Relaxed structures from a DFT study of a neutral Sn atom on Si's site in clean Si(111)-2×2 with adatoms

They can include metastable forms and reference structures, such as a clean host or a free molecule. Learned potentials proposed many of the starting structures, and made any amorphous part.

A slab (H12Si122Sn), relaxed in r2SCAN+rVV10 with the first 36 atoms held:
135
Lattice="13.3149 0 0 6.6575 11.5311 0 0 0 27.5" pbc="T T F"
H 4.438 0 6
H 11.096 0 6
H 1.11 1.922 6
H 7.767 1.922 6
H 4.438 3.844 6
H 11.096 3.844 6
H 7.767 5.766 6
H 14.425 5.766 6
H 4.438 7.687 6
H 11.096 7.687 6
H 7.767 9.609 6
H 14.425 9.609 6
Si 4.438 0 7.49
Si 11.096 0 7.49
Si 1.11 1.922 7.49
Si 7.767 1.922 7.49
Si 4.438 3.844 7.49
Si 11.096 3.844 7.49
Si 7.767 5.766 7.49
Si 14.425 5.766 7.49
Si 4.438 7.687 7.49
Si 11.096 7.687 7.49
Si 7.767 9.609 7.49
Si 14.425 9.609 7.49
Si 0 0 8.275
Si 6.657 0 8.275
Si 3.329 1.922 8.275
Si 9.986 1.922 8.275
Si 6.658 3.844 8.275
Si 13.315 3.844 8.275
Si 3.329 5.766 8.275
Si 9.986 5.766 8.275
Si 6.657 7.687 8.275
Si 13.315 7.687 8.275
Si 9.986 9.609 8.275
Si 16.644 9.609 8.275
Si 0.005 0.009 10.626
Si 3.321 1.921 10.625
Si 9.996 1.905 10.621
Si 13.324 3.836 10.625
Si 6.642 3.852 10.609
Si 3.33 5.767 10.639
Si 9.987 5.783 10.609
Si 6.659 7.685 10.625
Si 13.319 7.693 10.625
Si 9.984 9.609 10.639
Si 16.633 9.61 10.626
Si 13.317 11.52 10.625
Si 8.876 3.844 11.29
Si 2.218 0.002 11.435
Si 5.549 1.916 11.374
Si 12.212 1.926 11.437
Si 2.222 3.842 11.434
Si 5.551 5.772 11.437
Si 12.21 5.762 11.374
Si 8.87 7.688 11.437
Si 15.533 7.689 11.435
Si 12.205 9.606 11.434
Si 18.86 9.613 11.372
Si 15.528 11.527 11.437
Si 5.51 1.898 13.71
Si 12.245 5.786 13.71
Si 18.859 9.616 13.706
Si 2.215 0.007 13.801
Si 12.253 1.905 13.805
Si 2.221 3.837 13.8
Sn 8.872 3.852 13.826
Si 5.521 5.792 13.805
Si 8.867 7.724 13.805
Si 15.53 7.695 13.801
Si 12.21 9.604 13.8
Si 15.525 11.481 13.805
Si 4.457 3.818 14.548
Si 11.109 7.658 14.548
Si 17.75 7.737 14.549
Si 7.726 9.637 14.549
Si 17.767 11.508 14.549
Si 4.435 0.007 14.55
Si 7.649 1.778 14.611
Si 1.137 1.916 14.63
Si 11.28 3.874 14.611
Si 14.42 5.772 14.55
Si 14.416 9.583 14.63
Si 7.683 5.911 14.696
Si 4.478 0.066 16.909
Si 7.674 1.898 16.946
Si 4.474 3.776 16.904
Si 11.163 3.912 16.946
Si 14.348 5.764 16.909
Si 11.137 7.622 16.904
Si 17.79 7.762 16.908
Si 7.684 9.615 16.908
Si 17.793 11.462 16.905
Si 1.113 1.924 17.009
Si 7.75 5.796 17.047
Si 14.421 9.608 17.009
Si 9.986 1.922 17.324
Si 3.331 5.768 17.333
Si 9.983 9.609 17.333
Si 13.317 0.009 17.823
Si 3.325 1.92 17.823
Si 6.654 3.851 17.82
Si 9.982 5.772 17.82
Si 13.318 7.69 17.823
Si 16.635 9.612 17.823
Si 13.337 3.839 17.854
Si 6.647 7.706 17.854
Si 13.308 11.51 17.854
Si 9.983 1.928 19.602
Si 16.639 5.775 19.61
Si 9.981 9.618 19.61
Si 6.576 0.122 20.249
Si 3.475 1.927 20.226
Si 6.578 3.724 20.223
Si 13.25 3.975 20.249
Si 10.13 5.774 20.223
Si 13.238 7.563 20.226
Si 6.572 7.835 20.248
Si 16.789 9.618 20.227
Si 19.893 11.409 20.227
Si 8.928 0.1 20.738
Si 12.093 1.928 20.738
Si 8.928 3.755 20.726
Si 2.281 3.945 20.749
Si 5.436 5.776 20.739
Si 15.587 7.599 20.735
Si 8.924 7.789 20.739
Si 12.087 9.607 20.748
Si 8.927 11.442 20.735
Si 5.545 1.93 21.348
Si 12.2 5.773 21.348
Si 18.851 9.629 21.367
Si 9.982 1.928 22.009
Si 3.334 5.774 22.017
Si 9.977 9.609 22.017

A slab (H12Si122Sn), relaxed in r2SCAN+rVV10 with the first 36 atoms held:
135
Lattice="13.3149 0 0 6.6575 11.5311 0 0 0 27.5" pbc="T T F"
H 4.438 0 6
H 11.096 0 6
H 1.11 1.922 6
H 7.767 1.922 6
H 4.438 3.844 6
H 11.096 3.844 6
H 7.767 5.766 6
H 14.425 5.766 6
H 4.438 7.687 6
H 11.096 7.687 6
H 7.767 9.609 6
H 14.425 9.609 6
Si 4.438 0 7.49
Si 11.096 0 7.49
Si 1.11 1.922 7.49
Si 7.767 1.922 7.49
Si 4.438 3.844 7.49
Si 11.096 3.844 7.49
Si 7.767 5.766 7.49
Si 14.425 5.766 7.49
Si 4.438 7.687 7.49
Si 11.096 7.687 7.49
Si 7.767 9.609 7.49
Si 14.425 9.609 7.49
Si 0 0 8.275
Si 6.657 0 8.275
Si 3.329 1.922 8.275
Si 9.986 1.922 8.275
Si 6.658 3.844 8.275
Si 13.315 3.844 8.275
Si 3.329 5.766 8.275
Si 9.986 5.766 8.275
Si 6.657 7.687 8.275
Si 13.315 7.687 8.275
Si 9.986 9.609 8.275
Si 16.644 9.609 8.275
Si 0.006 0.007 10.626
Si 3.298 1.922 10.609
Si 9.991 1.922 10.638
Si 13.321 3.838 10.626
Si 6.673 3.871 10.609
Si 9.977 5.764 10.626
Si 16.641 5.77 10.638
Si 6.66 7.679 10.626
Si 13.317 7.696 10.626
Si 9.984 9.605 10.638
Si 16.635 9.612 10.626
Si 13.33 11.505 10.609
Si 5.548 1.922 11.209
Si 8.88 0.003 11.439
Si 12.211 1.922 11.435
Si 8.881 3.841 11.439
Si 15.534 3.849 11.439
Si 5.544 5.768 11.439
Si 12.205 5.766 11.371
Si 8.873 7.682 11.435
Si 15.531 7.693 11.435
Si 5.548 9.609 11.371
Si 12.201 9.607 11.439
Si 8.877 11.526 11.439
Sn 5.548 1.922 13.71
Si 12.205 5.766 13.705
Si 5.548 9.609 13.705
Si 12.219 1.922 13.802
Si 8.912 3.869 13.808
Si 15.495 3.863 13.808
Si 5.551 5.809 13.808
Si 8.87 7.675 13.802
Si 15.527 7.7 13.801
Si 12.209 9.566 13.808
Si 8.837 11.513 13.808
Si 15.57 11.507 13.808
Si 1.113 1.922 14.63
Si 7.896 1.922 14.615
Si 11.139 3.878 14.551
Si 4.374 3.955 14.614
Si 7.765 5.763 14.63
Si 14.373 5.786 14.551
Si 11.104 7.633 14.55
Si 17.761 7.742 14.551
Si 7.716 9.589 14.551
Si 14.423 9.612 14.63
Si 11.031 11.42 14.615
Si 17.797 11.497 14.55
Si 11.14 3.915 16.909
Si 14.34 5.769 16.909
Si 11.135 7.613 16.909
Si 17.792 7.762 16.909
Si 7.683 9.607 16.909
Si 17.798 11.46 16.909
Si 4.463 0.045 16.951
Si 7.716 1.923 16.951
Si 14.42 1.923 17.006
Si 4.464 3.799 16.95
Si 7.768 5.77 17.006
Si 14.426 9.607 17.006
Si 10.008 1.922 17.359
Si 16.633 5.784 17.359
Si 9.975 9.59 17.359
Si 0.004 0.004 17.827
Si 3.316 1.922 17.829
Si 13.319 3.841 17.827
Si 6.664 3.855 17.828
Si 9.98 5.764 17.827
Si 6.658 7.682 17.827
Si 13.316 7.694 17.827
Si 16.638 9.612 17.827
Si 13.321 11.521 17.829
Si 9.991 1.927 19.632
Si 16.637 5.778 19.632
Si 9.98 9.609 19.632
Si 6.585 0.125 20.234
Si 3.47 1.925 20.233
Si 6.584 3.723 20.233
Si 13.242 3.973 20.231
Si 10.131 5.768 20.23
Si 13.238 7.564 20.23
Si 6.582 7.815 20.231
Si 16.789 9.614 20.23
Si 19.898 11.407 20.23
Si 8.935 0.1 20.747
Si 8.933 3.75 20.747
Si 15.588 3.946 20.747
Si 5.433 5.77 20.747
Si 12.09 9.609 20.747
Si 8.929 11.435 20.747
Si 12.103 1.924 20.758
Si 15.583 7.604 20.758
Si 8.927 7.778 20.758
Si 5.547 1.924 21.342
Si 12.204 5.768 21.346
Si 18.862 9.611 21.346
Si 9.996 1.924 22.036
Si 16.637 5.778 22.036
Si 9.979 9.602 22.036
